Relaxed structures: P6/mmm ScB2(11-20) on I4/mmm Ba4As2O(001)

4 cells of ScB2(11-20) on 3 of Ba4As2O(001), with [0001] along [1-10]; the film is strained by +2.9% and +0.1% in the plane and −0.3% along its normal. The learned potential PET-MAD placed the film on the substrate, for up to three pairs of terminations. DFT then relaxed up to 6 Å on each side of the interface, with the rest of the substrate held and the rest of the film rigid, and the same atoms of each slab alone.

The interface (18 As, 64 B, 36 Ba, 9 O and 32 Sc atoms), relaxed in r2SCAN+rVV10:
159
Lattice="5.1361 5.1361 0 -10.2722 5.1361 0 0 0 50.4" pbc="T T F"
Ba 0.001 0.014 7.021
Ba -5.135 5.15 7.021
Ba 0.001 5.15 7.021
As -2.571 2.566 7.753
As 2.565 2.566 7.753
As -2.571 7.702 7.753
O 0.003 0.004 9.585
O -5.133 5.14 9.585
O 0.003 5.14 9.585
Ba -5.139 2.574 10
Ba -0.003 2.574 10
Ba -7.707 5.139 9.997
Ba -2.571 5.139 9.997
Ba 2.565 5.139 9.997
Ba -5.139 7.71 10
As -2.568 2.568 12.491
As 2.568 2.568 12.491
As -2.568 7.704 12.491
Ba 0 0 13.169
Ba -5.136 5.136 13.169
Ba 0 5.136 13.169
Ba -2.568 2.568 15.751
Ba 2.568 2.568 15.751
Ba -2.568 7.704 15.751
As 0 0 16.429
As -5.136 5.136 16.429
As 0 5.136 16.429
Ba -5.136 2.568 18.771
O -2.568 2.568 18.771
Ba 0 2.568 18.771
O 2.568 2.568 18.771
Ba -7.704 5.136 18.771
Ba -2.568 5.136 18.771
Ba 2.568 5.136 18.771
Ba -5.136 7.704 18.771
O -2.568 7.704 18.771
As 0 0 21.112
As -5.136 5.136 21.112
As 0 5.136 21.112
Ba -2.568 2.568 21.79
Ba 2.568 2.568 21.79
Ba -2.568 7.704 21.79
Ba 0 0 24.372
Ba -5.136 5.136 24.372
Ba 0 5.136 24.372
As -2.568 2.568 25.05
As 2.568 2.568 25.05
As -2.568 7.704 25.05
Ba -0.011 7.66 26.954
Ba -7.739 4.934 27.115
Ba -2.646 5.342 27.113
O 0.005 5.134 27.177
O -5.132 5.13 27.33
Ba 0.046 2.605 27.41
O -5.134 10.197 27.395
Ba 2.621 5.269 27.779
Ba -5.434 7.608 28.226
As -2.532 7.784 29.66
Ba -4.487 3.825 30.037
Ba -0.723 5.215 30.106
Ba -9.149 5.543 30.225
As -1.865 2.199 30.402
As 2.143 3.46 30.436
Sc 2.644 5.449 32.282
Sc -3.784 6.817 32.271
B 2.681 2.778 32.45
Sc 0.078 2.884 32.389
Sc -6.481 4.16 32.417
B -2.559 3 32.463
B -6.395 6.691 32.527
B -3.765 4.223 32.603
B 0.101 0.281 32.739
B 0.026 5.534 32.706
B -1.125 6.704 32.696
B -3.859 9.381 32.706
B 1.995 3.524 33.948
Sc -4.413 2.295 34.007
B -1.875 2.273 33.956
B -4.437 4.841 34.035
Sc -1.875 4.834 34.019
B 0.748 4.798 34.034
Sc -8.279 6.108 34.043
B -5.718 6.089 34.001
B -1.883 7.413 34.04
Sc -5.736 8.643 34.013
B -0.632 0.994 34.055
B -3.157 8.658 34.075
B 0.036 0.332 35.619
B -2.516 2.911 35.566
Sc 0.055 2.897 35.576
B 2.632 2.894 35.566
Sc -6.367 4.184 35.589
B -3.796 4.198 35.606
B 0.073 5.463 35.605
Sc 2.626 5.466 35.572
B -6.356 6.742 35.589
Sc -3.798 6.748 35.585
B -1.218 6.747 35.605
B -3.811 9.307 35.624
Sc -4.436 2.257 37.13
B -1.866 2.255 37.138
B 1.98 3.541 37.137
Sc -1.867 4.822 37.131
Sc -8.292 6.109 37.128
Sc -5.727 8.674 37.136
B -0.596 0.973 37.162
B -4.439 4.828 37.16
B 0.704 4.82 37.153
B -5.718 6.107 37.156
B -1.875 7.39 37.156
B -3.156 8.672 37.166
B 0.056 0.33 38.714
B -2.512 2.898 38.713
Sc 0.055 2.897 38.713
B 2.624 2.898 38.714
Sc -6.365 4.181 38.713
B -3.796 4.182 38.714
B 0.056 5.466 38.713
Sc 2.623 5.465 38.713
B -6.364 6.75 38.713
Sc -3.797 6.749 38.713
B -1.228 6.75 38.714
B -3.796 9.318 38.713
B -0.586 0.97 40.259
Sc -4.439 2.256 40.272
B -1.871 2.257 40.26
B 1.982 3.538 40.259
B -4.438 4.822 40.259
Sc -1.871 4.824 40.272
B 0.697 4.825 40.26
Sc -8.291 6.108 40.272
B -5.723 6.109 40.26
B -1.87 7.39 40.259
Sc -5.723 8.676 40.272
B -3.156 8.677 40.26
B 0.075 0.309 41.843
B -2.533 2.917 41.84
Sc 0.054 2.898 41.782
B 2.643 2.877 41.843
Sc -6.367 4.182 41.782
B -3.777 4.161 41.843
B 0.035 5.485 41.84
Sc 2.622 5.466 41.782
Sc -3.799 6.75 41.782
B -1.209 6.729 41.843
B -6.385 6.769 41.84
B -3.817 9.337 41.84
B -0.658 1.046 43.201
B -1.8 2.184 43.2
B 1.91 3.614 43.201
B 0.769 4.752 43.2
B -4.51 4.898 43.201
B -5.652 6.036 43.2
B -1.942 7.466 43.201
B -3.084 8.604 43.2
Sc -4.44 2.256 43.416
Sc -1.872 4.824 43.416
Sc -8.292 6.108 43.416
Sc -5.724 8.676 43.416

The strained slab of P6/mmm ScB2(11-20) alone (64 B and 32 Sc atoms), relaxed in r2SCAN+rVV10:
96
Lattice="5.1361 5.1361 0 -10.2722 5.1361 0 0 0 24" pbc="T T F"
Sc 0.057 2.88 6.424
Sc -6.363 4.165 6.424
Sc 2.625 5.449 6.424
Sc -3.795 6.732 6.424
B 0.122 0.247 6.695
B 2.69 2.815 6.695
B -2.576 2.946 6.694
B -3.73 4.099 6.695
B -0.008 5.514 6.694
B -1.162 6.667 6.695
B -6.428 6.798 6.694
B -3.86 9.367 6.694
B -0.603 0.97 8.075
Sc -4.437 2.238 8.11
B -1.851 2.223 8.074
B 1.965 3.538 8.075
B -4.455 4.822 8.075
Sc -1.869 4.806 8.11
B 0.717 4.791 8.074
Sc -8.289 6.09 8.11
B -5.703 6.075 8.074
B -1.887 7.39 8.075
B -3.135 8.643 8.074
Sc -5.721 8.658 8.11
Sc 0.057 2.88 9.643
Sc -6.363 4.164 9.643
Sc 2.625 5.448 9.643
Sc -3.795 6.732 9.643
B 0.057 0.314 9.664
B -2.51 2.878 9.664
B 2.625 2.882 9.664
B -3.795 4.166 9.664
B 0.058 5.446 9.664
B -6.362 6.73 9.664
B -1.227 6.734 9.664
B -3.794 9.298 9.664
B -0.589 0.958 11.218
Sc -4.437 2.238 11.197
B -1.864 2.234 11.218
B 1.979 3.526 11.218
B -4.441 4.81 11.218
Sc -1.869 4.806 11.197
B 0.704 4.802 11.218
Sc -8.289 6.091 11.197
B -5.716 6.086 11.218
B -1.873 7.378 11.218
Sc -5.721 8.659 11.197
B -3.148 8.655 11.218
B 0.058 0.313 12.779
B -2.51 2.88 12.777
Sc 0.057 2.88 12.778
B 2.626 2.881 12.779
Sc -6.363 4.164 12.778
B -3.795 4.165 12.779
B 0.058 5.449 12.777
Sc 2.625 5.448 12.778
B -6.362 6.732 12.777
Sc -3.795 6.732 12.778
B -1.226 6.733 12.779
B -3.794 9.3 12.777
B -0.584 0.953 14.323
Sc -4.438 2.239 14.336
B -1.87 2.239 14.324
B 1.984 3.521 14.323
B -4.437 4.805 14.323
Sc -1.87 4.807 14.336
B 0.698 4.807 14.324
Sc -8.29 6.091 14.336
B -5.722 6.091 14.324
B -1.869 7.373 14.323
Sc -5.722 8.659 14.336
B -3.154 8.659 14.324
Sc 0.055 2.88 15.847
Sc -6.365 4.164 15.847
Sc 2.623 5.448 15.847
Sc -3.797 6.732 15.847
B 0.076 0.292 15.907
B -2.531 2.9 15.905
B 2.645 2.86 15.907
B -3.776 4.144 15.907
B 0.037 5.468 15.905
B -1.207 6.712 15.907
B -6.383 6.752 15.905
B -3.815 9.32 15.905
B -0.656 1.029 17.265
B -1.798 2.167 17.264
B 1.912 3.597 17.265
B 0.77 4.735 17.264
B -4.508 4.881 17.265
B -5.65 6.019 17.264
B -1.94 7.449 17.265
B -3.082 8.587 17.264
Sc -4.438 2.238 17.48
Sc -1.87 4.806 17.48
Sc -8.29 6.09 17.48
Sc -5.722 8.659 17.48
